Relaxed crystal structures

TlSr2SbO6 (R-3), relaxed in r2SCAN:
{"group": "R-3", "cell": {"a": 5.896, "c": 13.99}, "sites": [["Tl", "3a", 0, 0, 0], ["Sr", "6c", 0, 0, 0.2545], ["Sb", "3b", 0, 0, 0.5], ["O", "18f", 0.027, 0.4351, 0.2479]]}

Sr2BiNbO6 (P21/c), relaxed in r2SCAN:
{"group": "P2_1/n", "cell": {"a": 5.846, "b": 6.017, "c": 8.349, "beta": 90.16}, "sites": [["Bi", "2a", 0, 0, 0], ["Nb", "2d", 0, 0, 0.5], ["Sr", "4e", 0.9881, 0.5476, 0.2483], ["O", "4e", 0.0963, 0.9627, 0.2719], ["O", "4e", 0.6798, 0.7739, 0.0561], ["O", "4e", 0.2239, 0.6845, 0.9537]]}

Sr2TaSbO6 (P21/c), relaxed in r2SCAN:
{"group": "P2_1/n", "cell": {"a": 5.817, "b": 5.94, "c": 8.278, "beta": 90.13}, "sites": [["Sb", "2a", 0, 0, 0], ["Ta", "2d", 0, 0, 0.5], ["Sr", "4e", 0.99, 0.5433, 0.249], ["O", "4e", 0.0885, 0.9688, 0.2682], ["O", "4e", 0.686, 0.7751, 0.0506], ["O", "4e", 0.2238, 0.6903, 0.9568]]}

Sr2TaSbO6 (Pc), no spin, relaxed in r2SCAN:
{"group": "Pn", "cell": {"a": 6.102, "b": 5.895, "c": 8.294, "beta": 87.06}, "sites": [["Sb", "2a", 0.042, 0.7444, 0.021], ["Ta", "2a", 0.0055, 0.7327, 0.5163], ["Sr", "2a", 1.0097, 0.2744, 0.2657], ["Sr", "2a", 0.0102, 0.1965, 0.7721], ["O", "2a", 0.0912, 0.7263, 0.2651], ["O", "2a", 0.8958, 0.7874, 0.7294], ["O", "2a", 0.6165, 0.5574, 0.0426], ["O", "2a", 0.2905, 0.9689, 0.9589], ["O", "2a", 0.2069, 0.4544, 0.9611], ["O", "2a", 0.7683, 0.1091, 0.047]]}

Sr2PbWO6 (P21/c), relaxed in r2SCAN:
{"group": "P2_1/n", "cell": {"a": 5.817, "b": 6.147, "c": 8.375, "beta": 89.58}, "sites": [["Pb", "2a", 0, 0, 0], ["W", "2d", 0, 0, 0.5], ["Sr", "4e", 0.9849, 0.5549, 0.2439], ["O", "4e", 0.1088, 0.9438, 0.2857], ["O", "4e", 0.6577, 0.7602, 0.0714], ["O", "4e", 0.2275, 0.6665, 0.9561]]}

Sr2BiTaO6 (P21), relaxed in r2SCAN:
{"group": "P2_1", "cell": {"a": 5.761, "b": 6.183, "c": 8.389, "beta": 89.04}, "sites": [["Sr", "2a", 0.7449, 0, 0.7559], ["Ta", "2a", 0.7634, 0.0008, 0.2599], ["Bi", "2a", 0.7393, 0.5289, 0.9921], ["Sr", "2a", 0.7671, 0.4451, 0.5042], ["O", "2a", 0.9001, 0.941, 0.0288], ["O", "2a", 0.6379, 0.0595, 0.4702], ["O", "2a", 0.3848, 0.7883, 0.8332], ["O", "2a", 0.0892, 0.2345, 0.681], ["O", "2a", 0.9677, 0.676, 0.6981], ["O", "2a", 0.5483, 0.3571, 0.8036]]}

Sr2BiTaO6 (Cmc21), relaxed in r2SCAN:
{"group": "Cmc2_1", "cell": {"a": 9.539, "b": 12.486, "c": 5.814}, "sites": [["Bi", "4a", 0, 0.0811, 0.25], ["Sr", "8b", 0.3019, 0.1075, 0.7678], ["Ta", "4a", 0, 0.6867, 0.309], ["O", "8b", 0.1422, 0.9943, 0.0098], ["O", "4a", 0, 0.5498, 0.4337], ["O", "4a", 0, 0.6906, -0.0106], ["O", "8b", 0.3434, 0.2491, 0.4388]]}
